Relaxed structures from a DFT study of these cases:
- MoF6 adsorbed on a full inhibitor layer of trimethoxy(propyl)silane (bound by Si(nPr)(OMe)3 → SiC5H13O2* + CH2O* + ½ H2; 2.0 per nm²) on bare W(110)
- the reaction MoF6 → MoF5* + F* at a full inhibitor layer of trimethoxy(propyl)silane (bound by Si(nPr)(OMe)3 → SiC5H13O2* + CH2O* + ½ H2; 2.0 per nm²) on bare W(110)
- MoF6 adsorbed on a full inhibitor layer of trimethoxy(propyl)silane (bound by Si(nPr)(OMe)3 → SiC5H13O2* + CH2O* + ½ H2; 2.0 per nm²), less one molecule per cell, on bare W(110)
- the reaction MoF6 → MoF5* + F* at a full inhibitor layer of trimethoxy(propyl)silane (bound by Si(nPr)(OMe)3 → SiC5H13O2* + CH2O* + ½ H2; 2.0 per nm²), less one molecule per cell, on bare W(110)

They can include metastable forms and reference structures, such as a clean host or a free molecule. Learned potentials proposed many of the starting structures, and made any amorphous part.

A slab (C18F6H45MoO9Si3W84), relaxed in r2SCAN+rVV10 with the first 42 atoms held:
166
Lattice="12.9382 0 0 -5.9863 11.47 0 0 0 27.5" pbc="T T F"
W 3.862 0.273 6
W 11.586 0.819 6
W 6.373 1.365 6
W 1.159 1.912 6
W 8.883 2.458 6
W 3.669 3.004 6
W -1.545 3.55 6
W 6.179 4.096 6
W 0.965 4.643 6
W 8.69 5.189 6
W 3.476 5.735 6
W -1.738 6.281 6
W 5.986 6.827 6
W 0.772 7.374 6
W 8.497 7.92 6
W 3.283 8.466 6
W -1.931 9.012 6
W 5.793 9.558 6
W 0.579 10.104 6
W -4.635 10.651 6
W 3.09 11.197 6
W 0 0 8.235
W 7.724 0.546 8.235
W 2.51 1.092 8.235
W 10.235 1.639 8.235
W 5.021 2.185 8.235
W -0.193 2.731 8.235
W 7.531 3.277 8.235
W 2.317 3.823 8.235
W 10.042 4.37 8.235
W 4.828 4.916 8.235
W -0.386 5.462 8.235
W 7.338 6.008 8.235
W 2.124 6.554 8.235
W -3.09 7.101 8.235
W 4.635 7.647 8.235
W -0.579 8.193 8.235
W 7.145 8.739 8.235
W 1.931 9.285 8.235
W -3.283 9.832 8.235
W 4.441 10.378 8.235
W -0.772 10.924 8.235
W 11.604 0.808 10.443
W 5.986 6.81 10.439
W 0.581 10.109 10.449
W -4.609 10.647 10.419
W 3.866 0.286 10.489
W 6.364 1.364 10.488
W 1.167 1.925 10.487
W 8.874 2.463 10.466
W 3.668 3.008 10.508
W -1.552 3.523 10.478
W 6.176 4.095 10.487
W 0.97 4.642 10.468
W 8.686 5.187 10.486
W 3.466 5.731 10.481
W -1.735 6.278 10.457
W 0.786 7.385 10.463
W 8.494 7.91 10.471
W 3.269 8.465 10.477
W -1.916 9.016 10.473
W 5.776 9.561 10.456
W 3.093 11.201 10.486
W 7.745 0.527 12.605
W 10.091 4.397 12.633
W -0.396 5.441 12.581
W 4.586 7.684 12.643
W -0.602 8.201 12.617
W 7.143 8.744 12.594
W -3.285 9.817 12.613
W 6.977 11.414 12.553
W 2.515 1.037 12.702
W 10.204 1.616 12.725
W 5.022 2.199 12.726
W -0.208 2.754 12.653
W 7.516 3.279 12.662
W 2.277 3.784 12.746
W 4.786 4.948 12.716
W 7.298 6.023 12.708
W 2.084 6.519 12.691
W -3.052 7.117 12.717
W 1.929 9.313 12.68
W 4.476 10.407 12.691
W -0.724 10.944 12.749
C 11.691 0.406 14.344
O 11.665 1.847 14.299
O 8.495 6.54 14.363
C 7.399 7.414 14.473
C -2.172 8.218 14.476
H 12.778 0.121 14.568
H -1.091 8.536 14.639
H 7.701 8.48 14.669
O -2.946 9.46 14.659
F -0.826 10.939 14.654
O 10.078 4.206 14.819
Si 3.411 7.885 14.828
O 2.306 9.226 14.836
F 2.668 0.533 14.871
O 4.845 2.431 14.94
Si 9.346 2.64 14.858
O 7.73 3.184 14.897
O 2.419 3.626 14.903
O 2.248 6.597 14.905
Si 4.116 3.99 14.999
H 11.18 0.036 15.235
H -1.485 5.63 15.287
H 6.713 7.097 15.259
H -2.392 7.582 15.34
H 0.706 2.595 15.383
H 0.36 7.182 15.54
H 6.426 4.58 15.619
H 6.274 1.194 15.731
H 0.763 5.467 15.707
H 1.279 10.746 15.747
C -1.965 4.776 15.768
C 1.151 6.479 15.804
C 1.583 2.996 15.891
C 7.398 4.169 15.884
H 8.124 4.98 15.878
H 0.51 9.18 15.903
C 1.469 9.69 15.907
F -5.212 10.561 15.938
H 5.773 9.275 15.967
C 5.388 1.724 16.065
H -1.207 4.048 16.063
Mo -3.343 10.492 16.257
H 2.112 2.182 16.379
H 9.121 0.067 16.474
H 4.664 1.018 16.454
C 4.184 7.932 16.535
C 9.761 2.1 16.618
H 1.282 3.735 16.635
H -2.523 5.118 16.644
H 4.785 7.023 16.603
H 10.836 1.895 16.666
H 5.648 2.437 16.844
H 3.284 5.254 16.849
H 1.484 6.658 16.83
C 5.077 9.141 16.801
H 4.464 10.048 16.826
H 7.365 3.686 16.858
C 4.043 4.462 16.863
H 1.981 9.534 16.859
F -1.599 10.206 16.917
C 8.993 0.905 17.163
H 7.92 1.119 17.174
F -3.822 8.961 17.236
H 9.6 2.971 17.266
H 3.531 3.595 17.301
H 3.42 7.843 17.319
H 5.823 5.608 17.432
F 2.551 0.401 17.57
C 5.134 4.872 17.857
H 5.745 4.005 18.117
H 6.519 8.149 18.074
C 5.863 9.023 18.099
H 6.5 9.894 18.26
H 10.509 0.259 18.574
C 9.442 0.496 18.56
H 3.955 6.336 18.941
H 2.913 11.087 18.916
H 5.193 8.917 18.956
C 4.541 5.438 19.144
H 9.273 1.304 19.275
H 3.882 4.711 19.623
H 5.324 5.706 19.856

A slab (C18F6H45MoO9Si3W84), relaxed in r2SCAN+rVV10 with the first 42 atoms held:
166
Lattice="12.9382 0 0 -5.9863 11.47 0 0 0 27.5" pbc="T T F"
W 3.862 0.273 6
W 11.586 0.819 6
W 6.373 1.365 6
W 1.159 1.912 6
W 8.883 2.458 6
W 3.669 3.004 6
W -1.545 3.55 6
W 6.179 4.096 6
W 0.965 4.643 6
W 8.69 5.189 6
W 3.476 5.735 6
W -1.738 6.281 6
W 5.986 6.827 6
W 0.772 7.374 6
W 8.497 7.92 6
W 3.283 8.466 6
W -1.931 9.012 6
W 5.793 9.558 6
W 0.579 10.104 6
W -4.635 10.651 6
W 3.09 11.197 6
W 0 0 8.235
W 7.724 0.546 8.235
W 2.51 1.092 8.235
W 10.235 1.639 8.235
W 5.021 2.185 8.235
W -0.193 2.731 8.235
W 7.531 3.277 8.235
W 2.317 3.823 8.235
W 10.042 4.37 8.235
W 4.828 4.916 8.235
W -0.386 5.462 8.235
W 7.338 6.008 8.235
W 2.124 6.554 8.235
W -3.09 7.101 8.235
W 4.635 7.647 8.235
W -0.579 8.193 8.235
W 7.145 8.739 8.235
W 1.931 9.285 8.235
W -3.283 9.832 8.235
W 4.441 10.378 8.235
W -0.772 10.924 8.235
W 11.603 0.81 10.441
W 5.987 6.81 10.438
W 0.579 10.108 10.449
W -4.605 10.647 10.417
W 3.866 0.286 10.489
W 6.363 1.364 10.486
W 1.165 1.927 10.487
W 8.874 2.465 10.461
W 3.667 3.008 10.507
W -1.554 3.527 10.485
W 6.176 4.096 10.483
W 0.969 4.642 10.472
W 8.689 5.186 10.491
W 3.465 5.732 10.482
W -1.734 6.277 10.463
W 0.786 7.383 10.464
W 8.497 7.909 10.473
W 3.269 8.464 10.476
W -1.916 9.015 10.475
W 5.779 9.56 10.454
W 3.091 11.198 10.48
W -5.955 11.417 12.544
W 7.749 0.529 12.6
W -0.399 5.442 12.591
W 4.589 7.683 12.644
W -0.601 8.201 12.62
W 7.147 8.743 12.593
W -3.282 9.819 12.616
W 2.515 1.04 12.705
W 10.209 1.607 12.698
W 5.018 2.197 12.724
W -0.216 2.75 12.663
W 7.511 3.283 12.652
W 2.273 3.788 12.745
W 10.093 4.396 12.655
W 4.786 4.949 12.71
W 7.302 6.025 12.708
W 2.084 6.528 12.698
W -3.047 7.113 12.73
W 1.93 9.315 12.676
W 4.481 10.404 12.684
W -0.721 10.947 12.749
C 11.691 0.378 14.319
O 11.624 1.819 14.304
O 8.493 6.547 14.368
H 12.787 0.123 14.544
C 7.399 7.423 14.474
C -2.167 8.23 14.481
H -1.087 8.546 14.649
H 7.704 8.489 14.666
O -2.945 9.475 14.663
F -0.799 10.945 14.656
Si 9.247 2.563 14.828
Si 3.427 7.9 14.833
O 2.324 9.246 14.823
F 2.665 0.552 14.874
O 4.854 2.44 14.946
O 7.663 3.186 14.88
O 2.425 3.631 14.892
O 10.032 4.096 14.865
O 2.246 6.625 14.923
Si 4.12 3.995 14.993
H 5.211 11.446 15.204
H 6.712 7.112 15.262
H -2.392 7.596 15.347
H 0.72 2.587 15.359
H 6.456 4.727 15.465
H -1.796 5.62 15.636
H 0.554 5.712 15.59
H 0.498 7.484 15.66
H 1.768 11.011 15.706
H 6.3 1.253 15.794
H -1.071 4.001 15.816
C 7.347 4.214 15.83
C 1.132 6.609 15.811
C 1.564 3.041 15.879
C -2 4.572 15.854
H 8.154 4.941 15.897
H 0.613 9.695 15.922
C 1.673 9.939 15.895
F -5.214 10.566 15.924
H 5.739 9.368 15.987
C 5.365 1.726 16.081
H 9.54 0.645 16.276
Mo -3.349 10.506 16.261
H 4.661 0.97 16.401
H 2.089 2.266 16.432
C 9.632 1.718 16.476
H 1.215 3.818 16.561
C 4.179 7.993 16.551
H 10.702 1.874 16.662
H 4.819 7.112 16.652
H 7.164 3.748 16.789
C 4.035 4.494 16.848
H 10.483 4.484 16.844
H 3.302 5.309 16.805
H 1.486 6.58 16.847
C 5.018 9.245 16.801
H 2.152 9.682 16.84
H 4.374 10.132 16.769
H 5.53 2.427 16.896
F -1.603 10.21 16.915
H 3.485 3.653 17.29
H 3.406 7.889 17.324
F -3.831 8.981 17.25
H 5.812 5.623 17.454
F 2.542 0.422 17.567
H 7.783 1.836 17.597
C 8.85 2.015 17.759
C 5.115 4.884 17.86
H 8.947 3.07 18.035
H 5.72 4.012 18.12
C 5.765 9.213 18.127
H 6.466 8.376 18.154
H 6.347 10.124 18.275
H 9.21 0.084 18.674
C 9.333 1.144 18.913
H 3.916 6.327 18.953
H 5.072 9.103 18.967
H 10.394 1.311 19.112
C 4.5 5.426 19.146
H 3.833 4.686 19.596
H 8.779 1.348 19.831
H 5.268 5.678 19.879

A slab (C18H45O9Si3W84), relaxed in r2SCAN+rVV10 with the first 42 atoms held:
159
Lattice="12.9382 0 0 -5.9863 11.47 0 0 0 27.5" pbc="T T F"
W 3.862 0.273 6
W 11.586 0.819 6
W 6.373 1.365 6
W 1.159 1.912 6
W 8.883 2.458 6
W 3.669 3.004 6
W -1.545 3.55 6
W 6.179 4.096 6
W 0.965 4.643 6
W 8.69 5.189 6
W 3.476 5.735 6
W -1.738 6.281 6
W 5.986 6.827 6
W 0.772 7.374 6
W 8.497 7.92 6
W 3.283 8.466 6
W -1.931 9.012 6
W 5.793 9.558 6
W 0.579 10.104 6
W -4.635 10.651 6
W 3.09 11.197 6
W 0 0 8.235
W 7.724 0.546 8.235
W 2.51 1.092 8.235
W 10.235 1.639 8.235
W 5.021 2.185 8.235
W -0.193 2.731 8.235
W 7.531 3.277 8.235
W 2.317 3.823 8.235
W 10.042 4.37 8.235
W 4.828 4.916 8.235
W -0.386 5.462 8.235
W 7.338 6.008 8.235
W 2.124 6.554 8.235
W -3.09 7.101 8.235
W 4.635 7.647 8.235
W -0.579 8.193 8.235
W 7.145 8.739 8.235
W 1.931 9.285 8.235
W -3.283 9.832 8.235
W 4.441 10.378 8.235
W -0.772 10.924 8.235
W 11.601 0.804 10.443
W -4.624 10.627 10.404
W 3.873 0.279 10.48
W 6.372 1.368 10.483
W 1.161 1.924 10.468
W 8.871 2.461 10.469
W 3.679 3.026 10.482
W -1.555 3.524 10.488
W 6.177 4.099 10.495
W 0.971 4.645 10.47
W 8.694 5.184 10.499
W 3.469 5.736 10.484
W -1.738 6.277 10.467
W 5.993 6.808 10.45
W 0.795 7.378 10.456
W 8.498 7.904 10.488
W 3.27 8.469 10.479
W -1.934 9.004 10.474
W 5.78 9.56 10.466
W 0.568 10.115 10.479
W 3.087 11.197 10.491
W 2.489 1.107 12.544
W 7.709 0.524 12.629
W -0.396 5.432 12.596
W 4.593 7.686 12.645
W -0.551 8.143 12.6
W 7.178 8.735 12.632
W -5.929 11.396 12.57
W 10.198 1.604 12.698
W 4.986 2.152 12.736
W -0.216 2.743 12.652
W 7.498 3.276 12.65
W 2.292 3.804 12.733
W 10.088 4.405 12.653
W 4.801 4.941 12.727
W 7.32 6.03 12.739
W 2.096 6.523 12.697
W -3.055 7.175 12.738
W 1.927 9.32 12.689
W -3.307 9.848 12.654
W 4.497 10.399 12.695
W -0.795 10.936 12.685
O 11.66 1.808 14.308
O -2.054 10.011 14.305
C 11.754 0.374 14.351
O 8.559 6.547 14.412
C -1.963 8.566 14.358
C 7.439 7.386 14.511
H 12.852 0.127 14.606
H -0.84 8.36 14.573
H 7.723 8.473 14.675
Si 9.259 2.561 14.814
Si 3.45 7.897 14.827
O 2.331 9.24 14.849
O 7.65 3.117 14.886
O 2.396 3.595 14.932
O 10.006 4.115 14.881
O 4.817 2.408 14.953
Si 4.108 3.98 14.981
O 2.283 6.618 14.952
H 5.218 11.44 15.201
H 2.234 1.541 15.253
H 6.758 7.068 15.303
H -2.454 8.191 15.262
H 0.747 2.492 15.445
H 6.483 4.71 15.405
C 1.822 2.491 15.626
H -1.008 4.157 15.634
H 0.436 7.272 15.64
H -1.924 5.685 15.698
H 4.428 0.566 15.802
C -1.99 4.603 15.824
H 0.786 5.534 15.802
H 0.568 9.719 15.812
H 1.818 10.975 15.811
H 6.108 1.142 15.907
C 7.272 4.101 15.851
C 1.209 6.537 15.878
H 5.776 9.368 15.941
C 1.643 9.899 15.903
C 5.059 1.443 15.969
H 8.112 4.754 16.094
H 9.616 0.652 16.264
C 9.65 1.727 16.476
C 4.232 8 16.547
H 4.87 7.116 16.639
H 10.703 1.935 16.702
H 2.018 2.576 16.698
H 6.911 3.585 16.732
H 3.388 5.414 16.742
H 10.618 4.364 16.839
C 4.008 4.517 16.834
C 5.078 9.249 16.778
H 4.434 10.136 16.761
H 1.579 6.704 16.896
H 2.007 9.544 16.87
H 4.85 1.878 16.951
H 3.333 3.777 17.282
H 3.478 7.908 17.342
H 7.75 1.751 17.509
H 5.848 5.486 17.492
C 8.801 1.974 17.724
C 5.09 4.797 17.875
H 8.833 3.03 18.012
H 5.62 3.874 18.13
H 6.527 8.355 18.115
C 5.851 9.214 18.091
H 6.45 10.117 18.231
H 9.208 0.052 18.639
C 9.263 1.114 18.896
H 5.174 9.123 18.945
H 3.981 6.314 18.96
H 10.302 1.332 19.153
C 4.496 5.371 19.158
H 3.767 4.681 19.591
H 8.652 1.277 19.786
H 5.267 5.562 19.908

A slab (C18F6H45MoO9Si3W84, net moment 1.7 μB), relaxed in r2SCAN+rVV10 with the first 42 atoms held:
166
Lattice="12.9382 0 0 -5.9863 11.47 0 0 0 27.5" pbc="T T F"
W 3.862 0.273 6
W 11.586 0.819 6
W 6.373 1.365 6
W 1.159 1.912 6
W 8.883 2.458 6
W 3.669 3.004 6
W -1.545 3.55 6
W 6.179 4.096 6
W 0.965 4.643 6
W 8.69 5.189 6
W 3.476 5.735 6
W -1.738 6.281 6
W 5.986 6.827 6
W 0.772 7.374 6
W 8.497 7.92 6
W 3.283 8.466 6
W -1.931 9.012 6
W 5.793 9.558 6
W 0.579 10.104 6
W -4.635 10.651 6
W 3.09 11.197 6
W 0 0 8.235
W 7.724 0.546 8.235
W 2.51 1.092 8.235
W 10.235 1.639 8.235
W 5.021 2.185 8.235
W -0.193 2.731 8.235
W 7.531 3.277 8.235
W 2.317 3.823 8.235
W 10.042 4.37 8.235
W 4.828 4.916 8.235
W -0.386 5.462 8.235
W 7.338 6.008 8.235
W 2.124 6.554 8.235
W -3.09 7.101 8.235
W 4.635 7.647 8.235
W -0.579 8.193 8.235
W 7.145 8.739 8.235
W 1.931 9.285 8.235
W -3.283 9.832 8.235
W 4.441 10.378 8.235
W -0.772 10.924 8.235
W 11.603 0.81 10.44
W 5.988 6.811 10.439
W 0.581 10.106 10.446
W -4.604 10.653 10.418
W 3.864 0.285 10.488
W 6.362 1.363 10.483
W 1.165 1.928 10.484
W 8.874 2.465 10.46
W 3.664 3.004 10.511
W -1.555 3.527 10.484
W 6.175 4.096 10.481
W 0.969 4.642 10.471
W 8.688 5.187 10.491
W 3.466 5.731 10.481
W -1.734 6.276 10.462
W 0.787 7.382 10.463
W 8.499 7.911 10.477
W 3.271 8.461 10.476
W -1.916 9.015 10.479
W 5.78 9.561 10.453
W 3.092 11.197 10.479
W -5.952 11.424 12.541
W 7.751 0.527 12.597
W 7.51 3.283 12.649
W -0.399 5.441 12.589
W 4.588 7.681 12.647
W -0.599 8.199 12.621
W 7.148 8.746 12.59
W -3.283 9.824 12.627
W 2.51 1.03 12.745
W 10.205 1.609 12.695
W 5.021 2.199 12.721
W -0.218 2.751 12.662
W 2.271 3.786 12.742
W 10.094 4.397 12.658
W 4.785 4.949 12.709
W 7.303 6.025 12.707
W 2.085 6.525 12.697
W -3.039 7.106 12.728
W 1.93 9.311 12.675
W 4.48 10.403 12.681
W -0.714 10.946 12.743
C 11.683 0.378 14.311
O 11.618 1.82 14.298
O 8.494 6.551 14.362
C 7.403 7.43 14.47
C -2.164 8.237 14.494
H 12.772 0.112 14.554
F -0.785 10.948 14.635
H -1.081 8.548 14.658
H 7.71 8.494 14.668
O -2.946 9.441 14.651
F 2.645 0.648 14.809
Si 9.243 2.559 14.829
Si 3.414 7.9 14.837
O 2.307 9.241 14.821
O 4.863 2.44 14.934
O 7.659 3.181 14.872
O 2.424 3.614 14.884
O 10.027 4.093 14.863
O 2.237 6.62 14.919
Si 4.116 3.985 14.993
H 5.194 11.445 15.19
H 6.717 7.12 15.26
H -2.376 7.585 15.349
H 0.703 2.598 15.36
H 6.446 4.719 15.457
H 0.535 5.715 15.576
H -1.833 5.628 15.663
H 0.492 7.489 15.658
H 1.752 11.009 15.699
H 6.29 1.243 15.801
H -1.07 4.021 15.804
C 7.336 4.206 15.825
C 1.119 6.607 15.804
C 1.551 3.046 15.877
C -2.011 4.571 15.858
H 8.141 4.934 15.898
H 0.597 9.695 15.933
C 1.657 9.938 15.894
F -5.28 10.552 15.864
H 5.727 9.368 15.994
C 5.345 1.705 16.073
H 9.529 0.64 16.275
Mo -3.4 10.487 16.299
H 4.637 0.938 16.358
H 2.064 2.268 16.438
C 9.625 1.712 16.476
H 1.212 3.837 16.548
C 4.166 7.99 16.553
H 10.695 1.864 16.662
H 4.805 7.11 16.653
H 7.148 3.735 16.781
C 4.027 4.486 16.844
H 10.479 4.452 16.848
H 3.293 5.299 16.802
H 1.469 6.57 16.84
C 5.004 9.243 16.804
H 2.145 9.688 16.837
H 4.358 10.13 16.771
H 5.488 2.396 16.901
F -1.584 10.208 16.882
F -3.846 8.903 17.238
H 3.479 3.643 17.285
H 3.39 7.885 17.324
H 5.803 5.616 17.449
F 2.53 0.425 17.579
H 7.775 1.833 17.595
C 8.842 2.013 17.757
C 5.107 4.876 17.855
H 8.938 3.069 18.031
H 5.713 4.003 18.113
C 5.749 9.211 18.131
H 6.451 8.374 18.157
H 6.333 10.122 18.275
H 9.201 0.084 18.677
C 9.325 1.144 18.913
H 3.906 6.315 18.951
H 5.057 9.103 18.971
H 10.386 1.312 19.112
C 4.492 5.414 19.143
H 3.828 4.672 19.592
H 8.77 1.35 19.83
H 5.262 5.667 19.874

A slab (C12F6H30MoO6Si2W84), relaxed in r2SCAN+rVV10 with the first 42 atoms held:
141
Lattice="12.9382 0 0 -5.9863 11.47 0 0 0 25" pbc="T T F"
W 3.862 0.273 6
W 11.586 0.819 6
W 6.373 1.365 6
W 1.159 1.912 6
W 8.883 2.458 6
W 3.669 3.004 6
W -1.545 3.55 6
W 6.179 4.096 6
W 0.965 4.643 6
W 8.69 5.189 6
W 3.476 5.735 6
W -1.738 6.281 6
W 5.986 6.827 6
W 0.772 7.374 6
W 8.497 7.92 6
W 3.283 8.466 6
W -1.931 9.012 6
W 5.793 9.558 6
W 0.579 10.104 6
W -4.635 10.651 6
W 3.09 11.197 6
W 0 0 8.235
W 7.724 0.546 8.235
W 2.51 1.092 8.235
W 10.235 1.639 8.235
W 5.021 2.185 8.235
W -0.193 2.731 8.235
W 7.531 3.277 8.235
W 2.317 3.823 8.235
W 10.042 4.37 8.235
W 4.828 4.916 8.235
W -0.386 5.462 8.235
W 7.338 6.008 8.235
W 2.124 6.554 8.235
W -3.09 7.101 8.235
W 4.635 7.647 8.235
W -0.579 8.193 8.235
W 7.145 8.739 8.235
W 1.931 9.285 8.235
W -3.283 9.832 8.235
W 4.441 10.378 8.235
W -0.772 10.924 8.235
W 0.964 4.665 10.446
W 6.003 6.818 10.445
W 3.863 0.278 10.495
W 11.584 0.811 10.456
W 6.381 1.369 10.472
W 1.156 1.926 10.47
W 8.893 2.463 10.482
W 3.678 2.994 10.478
W -1.548 3.529 10.473
W 6.179 4.101 10.489
W 8.7 5.183 10.505
W 3.484 5.731 10.485
W -1.746 6.278 10.468
W 0.802 7.376 10.454
W 8.492 7.91 10.489
W 3.267 8.457 10.477
W -1.943 9.01 10.473
W 5.781 9.554 10.464
W 0.561 10.106 10.468
W -4.647 10.658 10.459
W 3.09 11.196 10.474
W 7.705 0.538 12.569
W -0.179 2.715 12.598
W 4.818 4.947 12.647
W -0.355 5.434 12.583
W -0.554 8.137 12.59
W 7.169 8.761 12.649
W 4.47 10.376 12.615
W 6.952 11.456 12.601
W 2.442 1.092 12.704
W 10.231 1.599 12.727
W 5.031 2.172 12.702
W 7.538 3.259 12.702
W 2.34 3.831 12.673
W 10.107 4.38 12.656
W 7.315 6.016 12.717
W -3.056 7.174 12.724
W 4.586 7.658 12.651
W 1.912 9.315 12.685
W -3.324 9.833 12.665
W -0.8 10.931 12.662
W 2.131 6.514 12.755
O -2.042 10.023 14.29
O 8.562 6.523 14.365
C -1.954 8.578 14.352
C 7.439 7.345 14.498
H -0.837 8.357 14.57
H 7.723 8.436 14.658
F 10 1.797 14.821
O 4.796 2.336 14.844
Si 3.115 2.795 14.826
F 7.758 3.188 14.809
F 10.048 4.329 14.773
Si 3.451 7.992 14.846
O 2.257 9.266 14.817
O 2.525 1.133 14.901
O 2.313 6.682 14.959
H -2.451 8.198 15.249
H 6.789 7.016 15.309
H -4.887 11.231 15.429
H 6.401 1.316 15.601
H 0.574 1.459 15.576
H 4.286 10.853 15.567
C 1.413 0.766 15.724
H 0.718 5.63 15.689
H 0.518 9.97 15.66
H 4.822 0.491 15.8
C 5.348 1.448 15.833
H 0.564 7.397 15.835
H 1.942 11.029 15.848
C 1.256 6.554 15.909
H 6.066 9.161 15.864
C 1.592 9.995 15.854
Mo 9.26 3.116 16.138
H 3.793 5.343 16.278
C 4.283 8.15 16.534
C 2.91 3.413 16.595
C 4.741 10.681 16.55
H 4.952 4.128 16.74
H 4.781 7.189 16.703
C 5.319 9.279 16.655
H 5.515 11.443 16.668
H 1.719 0.769 16.772
H 5.249 1.907 16.818
H 1.893 3.785 16.753
H 1.814 9.547 16.824
C 3.939 4.491 16.947
H 1.684 6.506 16.913
F 8.406 1.709 17.055
F 10.852 3.037 17.115
F 8.468 4.475 17.138
H 3.028 2.555 17.27
H 3.535 8.238 17.334
H 3.977 10.872 17.307
H 5.851 9.171 17.606
C 3.857 4.934 18.403
H 2.864 5.323 18.643
H 4.591 5.71 18.63
H 4.047 4.093 19.074

A slab (C12F6H30MoO6Si2W84), relaxed in r2SCAN+rVV10 with the first 42 atoms held:
141
Lattice="12.9382 0 0 -5.9863 11.47 0 0 0 25" pbc="T T F"
W 3.862 0.273 6
W 11.586 0.819 6
W 6.373 1.365 6
W 1.159 1.912 6
W 8.883 2.458 6
W 3.669 3.004 6
W -1.545 3.55 6
W 6.179 4.096 6
W 0.965 4.643 6
W 8.69 5.189 6
W 3.476 5.735 6
W -1.738 6.281 6
W 5.986 6.827 6
W 0.772 7.374 6
W 8.497 7.92 6
W 3.283 8.466 6
W -1.931 9.012 6
W 5.793 9.558 6
W 0.579 10.104 6
W -4.635 10.651 6
W 3.09 11.197 6
W 0 0 8.235
W 7.724 0.546 8.235
W 2.51 1.092 8.235
W 10.235 1.639 8.235
W 5.021 2.185 8.235
W -0.193 2.731 8.235
W 7.531 3.277 8.235
W 2.317 3.823 8.235
W 10.042 4.37 8.235
W 4.828 4.916 8.235
W -0.386 5.462 8.235
W 7.338 6.008 8.235
W 2.124 6.554 8.235
W -3.09 7.101 8.235
W 4.635 7.647 8.235
W -0.579 8.193 8.235
W 7.145 8.739 8.235
W 1.931 9.285 8.235
W -3.283 9.832 8.235
W 4.441 10.378 8.235
W -0.772 10.924 8.235
W 5.996 6.827 10.435
W -4.635 10.66 10.443
W 3.879 0.274 10.488
W 11.593 0.839 10.486
W 6.382 1.351 10.461
W 1.172 1.89 10.465
W 8.889 2.476 10.468
W 3.684 2.991 10.469
W -1.546 3.546 10.47
W 6.178 4.105 10.482
W 0.949 4.638 10.471
W 8.679 5.216 10.464
W 3.48 5.729 10.484
W -1.751 6.266 10.488
W 0.793 7.348 10.475
W 8.492 7.92 10.47
W 3.26 8.453 10.47
W -1.931 9 10.463
W 5.786 9.589 10.469
W 0.566 10.098 10.465
W 3.093 11.201 10.476
W 7.7 0.562 12.583
W 7.499 3.261 12.595
W 2.418 3.829 12.638
W 4.588 7.653 12.622
W -0.555 8.142 12.592
W 7.176 8.766 12.588
W -3.289 9.832 12.63
W 4.432 10.375 12.59
W 2.471 1.069 12.667
W 10.226 1.663 12.742
W 5.049 2.172 12.708
W -0.11 2.673 12.682
W 9.96 4.402 12.65
W 4.837 4.952 12.661
W -0.411 5.393 12.729
W 7.323 6.017 12.703
W -3.09 7.199 12.711
W 1.9 9.308 12.666
W -0.785 10.919 12.663
W 2.116 6.505 12.77
W 6.924 11.426 12.796
C -1.962 8.593 14.348
O -2.029 10.037 14.286
O 8.497 6.628 14.368
C 7.373 7.438 14.45
H -0.855 8.35 14.578
H 7.642 8.545 14.586
Mo -1.587 3.486 14.677
F 6.749 11.421 14.693
O 4.819 2.378 14.841
F 0.172 2.546 14.828
Si 3.114 2.791 14.847
F 9.59 4.422 14.782
F -0.569 5.247 14.843
Si 3.52 8.004 14.83
O 2.479 9.408 14.77
O 2.565 1.15 14.859
F 10.292 1.752 14.86
O 2.289 6.812 14.989
H -2.48 8.217 15.235
H 6.71 7.139 15.261
H 5.108 0.451 15.567
H 5.841 9.507 15.61
H -4.093 10.843 15.637
H 2.242 11.262 15.627
H 6.493 1.575 15.702
H 0.45 7.422 15.737
C 5.41 1.477 15.791
H 0.844 10.154 15.78
C 1.933 10.227 15.808
C 2.156 0.366 15.99
C 1.324 6.85 16.049
H 3.584 5.389 16.187
H 1.017 5.835 16.279
H 1.288 0.829 16.456
H 5.659 4.084 16.518
C 4.387 8.177 16.494
C 5.26 9.435 16.533
H 4.634 10.334 16.534
C 2.801 3.425 16.594
F -1.534 3.507 16.62
H 1.728 3.644 16.629
H 5.012 7.285 16.617
H 2.987 0.296 16.695
H 5.091 1.755 16.795
H 2.311 9.898 16.777
H 1.777 7.31 16.928
C 3.612 4.665 17.004
H 2.954 2.618 17.321
H 3.694 8.162 17.344
C 5.066 4.404 17.378
H 6.892 8.626 17.708
C 6.207 9.478 17.725
H 6.801 10.394 17.714
H 5.53 5.313 17.77
H 3.113 5.142 17.854
H 5.151 3.642 18.157
H 5.661 9.443 18.67
